Relaxed point defects in MgO2 (Pa-3)

Each is one defect in a periodic cell, named by the atoms that it adds and removes. Nearby atoms may have rearranged, and its site needn't be the most stable one. Unless it was free, the lattice is the bulk crystal's, which may come from another functional.

Rb in place of one Mg atom (Mg31O64Rb, charge +1, atomic moments summing to 1.8 μB), loosely relaxed in r2SCAN:
96
Lattice="9.6685 0 0 0 9.6685 0 0 0 9.6685" pbc="T T T"
Mg 2.515 2.466 0.034
Mg 2.468 7.183 0.013
O 7.654 4.455 0.407
O 4.404 6.8 0.444
O 4.483 1.99 0.466
O 9.164 2.457 0.518
O 2.889 4.392 0.47
O 9.178 6.845 0.454
O 7.21 9.147 0.504
O 2.826 9.211 0.488
O 1.986 1.983 1.981
O 6.844 1.996 1.969
O 5.274 4.407 1.983
O 0.469 4.483 1.987
O 1.974 6.841 1.993
O 6.814 6.817 1.969
O 5.215 9.259 2.013
Mg 4.858 2.44 2.44
Mg 7.245 4.836 2.415
Mg 2.442 4.856 2.436
Mg 4.834 7.25 2.423
Mg 2.464 0.037 2.516
Mg 7.189 0.017 2.466
Mg 0.038 2.516 2.46
Mg 9.654 7.204 2.481
O 0.526 9.161 2.454
O 9.213 0.491 2.825
O 2.851 2.85 2.848
O 7.697 2.856 2.848
O 7.673 7.696 2.823
O 4.394 0.473 2.885
O 4.414 5.27 2.851
O 9.224 5.265 2.867
O 2.852 7.697 2.852
O 6.799 0.446 4.401
O 0.473 2.888 4.387
O 5.273 2.853 4.411
O 1.986 5.271 4.405
O 6.815 5.255 4.395
O 0.408 7.653 4.45
O 5.262 7.682 4.393
O 1.992 0.469 4.482
Mg 4.835 -0.001 4.833
Mg 7.254 2.424 4.831
Mg 0.001 4.834 4.832
Mg 4.835 4.835 4.832
Mg 2.415 7.243 4.832
Mg 7.231 7.227 4.81
Mg 0.001 9.667 4.832
Mg 2.438 2.441 4.853
O 9.261 2.015 5.212
O 7.678 9.2 5.181
O 4.407 1.986 5.27
O 2.855 4.413 5.268
O 7.683 4.396 5.258
O 4.397 6.816 5.252
O 9.196 6.78 5.273
O 2.871 9.222 5.264
O 1.997 1.971 6.84
O 6.817 1.971 6.811
O 0.445 4.4 6.797
O 5.255 4.397 6.812
O 1.973 6.812 6.815
O 6.819 6.817 6.815
O 0.458 9.175 6.836
O 5.276 9.196 6.78
Mg 7.209 9.631 7.149
O 9.147 0.503 7.212
Mg 4.836 2.418 7.24
Mg 0.015 2.459 7.182
Mg 2.424 4.833 7.248
Mg 7.227 4.812 7.228
Mg 4.813 7.228 7.224
Mg 9.632 7.151 7.199
Mg 2.48 9.651 7.199
O 4.455 0.41 7.653
O 7.695 2.826 7.669
O 2.856 2.851 7.694
O 9.201 5.183 7.676
O 4.396 5.26 7.68
O 2.827 7.672 7.693
O 7.684 7.684 7.681
O 0.509 7.208 9.141
O 2.456 0.52 9.16
O 6.842 0.457 9.176
O 0.493 2.825 9.207
O 5.267 2.868 9.22
O 6.78 5.275 9.193
O 5.186 7.677 9.197
O 2.016 5.213 9.257
Rb 0.006 0.02 9.646
Mg 7.154 7.201 9.628
Mg 7.206 2.484 9.651
Mg 0.001 4.833 9.667
Mg 4.835 4.834 9.666
Mg 4.834 9.668 9.667

Rb in place of one Mg atom (Mg31O64Rb, charge +3, atomic moments summing to 3.5 μB), loosely relaxed in r2SCAN:
96
Lattice="9.6685 0 0 0 9.6685 0 0 0 9.6685" pbc="T T T"
Mg 2.53 2.481 0.047
Mg 2.492 7.155 0.008
Rb 0.005 9.666 0.004
O 7.669 4.472 0.422
O 4.422 6.804 0.446
O 4.482 1.977 0.459
O 9.173 2.461 0.501
O 2.876 4.414 0.471
O 9.181 6.869 0.46
O 2.803 9.203 0.485
O 7.207 9.168 0.495
O 1.975 1.974 1.971
O 6.853 1.987 1.961
O 5.27 4.41 1.976
O 0.461 4.483 1.972
O 6.821 6.837 1.963
O 1.964 6.853 1.982
O 5.199 9.244 2.001
Mg 4.856 2.451 2.44
Mg 7.229 4.841 2.431
Mg 2.443 4.854 2.449
Mg 4.829 7.236 2.436
Mg 2.484 0.049 2.525
Mg 7.157 0.014 2.488
Mg 0.051 2.527 2.482
Mg 9.657 7.182 2.51
O 0.505 9.175 2.453
O 9.206 0.49 2.799
O 2.84 2.84 2.837
O 7.704 2.849 2.828
O 4.412 5.266 2.848
O 2.832 7.702 2.844
O 7.684 7.707 2.81
O 4.414 0.475 2.874
O 9.222 5.249 2.861
O 6.804 0.45 4.419
O 0.476 2.876 4.41
O 5.268 2.85 4.409
O 1.979 5.268 4.407
O 6.817 5.257 4.4
O 5.26 7.688 4.396
O 1.977 0.46 4.479
O 0.424 7.667 4.469
Mg 0 0 4.828
Mg 4.835 -0.001 4.832
Mg 7.238 2.441 4.825
Mg 0.001 4.834 4.832
Mg 4.835 4.834 4.832
Mg 2.432 7.227 4.836
Mg 7.219 7.226 4.811
Mg 2.451 2.443 4.852
O 9.246 2 5.193
O 2.866 9.219 5.243
O 7.693 9.209 5.183
O 4.41 1.981 5.267
O 2.853 4.411 5.263
O 7.691 4.399 5.256
O 4.402 6.818 5.254
O 9.194 6.792 5.253
O 6.838 1.966 6.818
O 0.449 4.42 6.802
O 5.257 4.402 6.815
O 1.967 6.819 6.834
O 6.831 6.828 6.826
O 5.255 9.193 6.79
O 1.987 1.961 6.852
O 0.463 9.18 6.86
Mg 7.186 9.618 7.137
O 9.165 0.494 7.206
Mg 4.841 2.432 7.227
Mg 0.013 2.487 7.151
Mg 2.441 4.826 7.233
Mg 7.227 4.813 7.214
Mg 9.62 7.141 7.181
Mg 4.815 7.216 7.222
Mg 2.513 9.653 7.175
O 4.47 0.424 7.663
O 2.849 2.831 7.7
O 7.706 2.814 7.68
O 9.209 5.185 7.691
O 4.4 5.258 7.687
O 2.817 7.681 7.701
O 7.696 7.694 7.693
O 2.46 0.499 9.169
O 6.869 0.466 9.178
O 0.489 2.797 9.203
O 5.247 2.865 9.217
O 2.001 5.195 9.241
O 6.795 5.254 9.192
O 0.497 7.207 9.161
O 5.188 7.691 9.204
Mg 7.14 7.186 9.616
Mg 4.836 -0.001 9.666
Mg 7.176 2.514 9.653
Mg 0.001 4.834 9.666
Mg 4.835 4.835 9.666

Rb in place of one Mg atom (Mg31O64Rb, atomic moments summing to 0.9 μB), loosely relaxed in r2SCAN:
96
Lattice="9.6685 0 0 0 9.6685 0 0 0 9.6685" pbc="T T T"
Rb 0.011 0.004 0.006
Mg 2.494 2.455 0.025
Mg 2.454 7.203 0.013
O 7.642 4.44 0.399
O 4.4 6.798 0.441
O 4.474 2 0.467
O 9.157 2.448 0.524
O 2.895 4.382 0.467
O 9.181 6.801 0.456
O 7.227 9.143 0.508
O 2.866 9.207 0.487
O 1.99 1.987 1.986
O 6.839 1.999 1.977
O 5.274 4.405 1.986
O 0.472 4.474 1.998
O 1.982 6.837 1.997
O 6.811 6.807 1.975
O 5.23 9.267 2.023
Mg 4.854 2.431 2.437
Mg 7.252 4.831 2.406
Mg 2.441 4.853 2.428
Mg 4.839 7.258 2.414
O 0.529 9.156 2.438
Mg 2.454 0.027 2.494
Mg 7.208 0.016 2.453
Mg 0.028 2.495 2.45
Mg 9.653 7.214 2.458
O 7.669 7.688 2.828
O 4.384 0.469 2.89
O 9.21 0.488 2.861
O 2.855 2.854 2.852
O 7.69 2.859 2.859
O 4.415 5.272 2.852
O 9.226 5.268 2.869
O 2.863 7.691 2.856
O 6.797 0.444 4.397
O 0.469 2.894 4.378
O 5.273 2.853 4.411
O 1.99 5.273 4.403
O 6.815 5.254 4.393
O 0.402 7.642 4.436
O 5.264 7.678 4.391
O 2 0.47 4.472
Mg 2.43 2.44 4.85
Mg 7.261 2.416 4.835
Mg 0.001 4.834 4.832
Mg 4.835 4.835 4.832
Mg 7.239 7.228 4.813
Mg 2.409 7.251 4.828
Mg 0 9.668 4.83
Mg 4.835 9.668 4.832
O 9.268 2.025 5.225
O 7.668 9.198 5.19
O 4.405 1.99 5.27
O 2.855 4.413 5.269
O 7.68 4.394 5.26
O 4.396 6.815 5.251
O 9.201 6.774 5.284
O 2.872 9.225 5.265
O 2 1.98 6.835
O 6.807 1.977 6.806
O 0.444 4.4 6.795
O 5.255 4.395 6.811
O 1.98 6.809 6.803
O 6.815 6.813 6.811
O 0.459 9.181 6.8
O 5.285 9.199 6.773
O 9.139 0.512 7.218
Mg 4.832 2.409 7.247
Mg 0.016 2.455 7.203
Mg 7.229 4.816 7.235
Mg 4.816 7.237 7.226
Mg 9.642 7.173 7.212
Mg 7.213 9.639 7.169
Mg 2.461 9.651 7.21
Mg 2.418 4.837 7.257
O 4.44 0.402 7.64
O 7.687 2.83 7.665
O 2.859 2.861 7.688
O 9.198 5.194 7.666
O 4.395 5.262 7.676
O 2.832 7.669 7.685
O 7.681 7.68 7.677
O 0.513 7.226 9.139
O 2.448 0.524 9.157
O 6.804 0.458 9.179
O 0.491 2.864 9.204
O 5.269 2.869 9.222
O 6.774 5.286 9.196
O 5.196 7.668 9.197
O 2.026 5.227 9.264
Mg 7.215 2.464 9.65
Mg 7.177 7.212 9.638
Mg 4.834 -0.001 9.666
Mg 0 4.832 9.667
Mg 4.835 4.834 9.666

Rb in place of one Mg atom (Mg31O64Rb, charge +2, atomic moments summing to 2.6 μB), loosely relaxed in r2SCAN:
96
Lattice="9.6685 0 0 0 9.6685 0 0 0 9.6685" pbc="T T T"
Rb 0.006 0.001 0.01
Mg 2.53 2.47 0.037
Mg 2.476 7.169 0.014
O 7.664 4.465 0.413
O 4.409 6.8 0.445
O 4.489 1.984 0.463
O 9.177 2.455 0.499
O 2.881 4.402 0.47
O 9.172 6.855 0.464
O 2.813 9.207 0.487
O 7.21 9.154 0.5
O 1.982 1.979 1.974
O 6.856 1.988 1.964
O 5.272 4.407 1.979
O 0.464 4.482 1.978
O 1.967 6.844 1.991
O 6.818 6.824 1.968
O 5.206 9.251 2.006
Mg 4.86 2.444 2.438
Mg 7.236 4.838 2.422
Mg 2.444 4.854 2.442
Mg 4.832 7.242 2.429
O 0.517 9.163 2.449
Mg 2.479 0.043 2.514
Mg 7.171 0.01 2.473
Mg 0.047 2.518 2.467
Mg 9.653 7.189 2.5
O 9.212 0.482 2.81
O 2.847 2.844 2.841
O 7.705 2.851 2.837
O 4.414 5.267 2.85
O 2.841 7.698 2.848
O 7.676 7.7 2.822
O 4.405 0.474 2.88
O 9.223 5.253 2.864
O 6.803 0.447 4.409
O 0.476 2.882 4.396
O 5.271 2.852 4.409
O 1.982 5.27 4.405
O 6.817 5.255 4.397
O 5.26 7.685 4.395
O 1.984 0.462 4.476
O 0.416 7.662 4.464
Mg 0 0 4.829
Mg 4.835 -0.001 4.832
Mg 7.245 2.433 4.827
Mg 0.001 4.834 4.832
Mg 4.835 4.834 4.832
Mg 2.425 7.234 4.835
Mg 7.223 7.226 4.812
Mg 2.447 2.442 4.851
O 9.255 2.007 5.197
O 7.686 9.207 5.186
O 4.41 1.983 5.267
O 2.854 4.412 5.265
O 7.688 4.397 5.257
O 4.399 6.816 5.254
O 9.194 6.786 5.266
O 2.866 9.222 5.252
O 1.994 1.968 6.841
O 6.829 1.97 6.814
O 0.447 4.415 6.799
O 5.256 4.4 6.813
O 1.965 6.816 6.826
O 6.824 6.824 6.823
O 5.264 9.194 6.784
O 0.456 9.186 6.851
Mg 7.189 9.625 7.148
O 9.151 0.507 7.207
Mg 4.839 2.425 7.234
Mg 0.018 2.481 7.162
Mg 2.434 4.83 7.24
Mg 7.226 4.815 7.221
Mg 9.623 7.149 7.193
Mg 4.81 7.224 7.225
Mg 2.498 9.656 7.188
O 4.462 0.417 7.658
O 2.852 2.843 7.695
O 7.703 2.825 7.672
O 9.206 5.186 7.685
O 4.398 5.26 7.684
O 2.814 7.679 7.699
O 7.689 7.69 7.69
O 2.46 0.513 9.164
O 6.858 0.461 9.177
O 0.498 2.812 9.198
O 5.262 2.868 9.218
O 2.006 5.203 9.249
O 6.788 5.266 9.193
O 0.494 7.21 9.163
O 5.181 7.684 9.199
Mg 7.195 2.497 9.649
Mg 7.139 7.199 9.626
Mg 4.837 -0.001 9.666
Mg 0.001 4.832 9.666
Mg 4.835 4.834 9.666
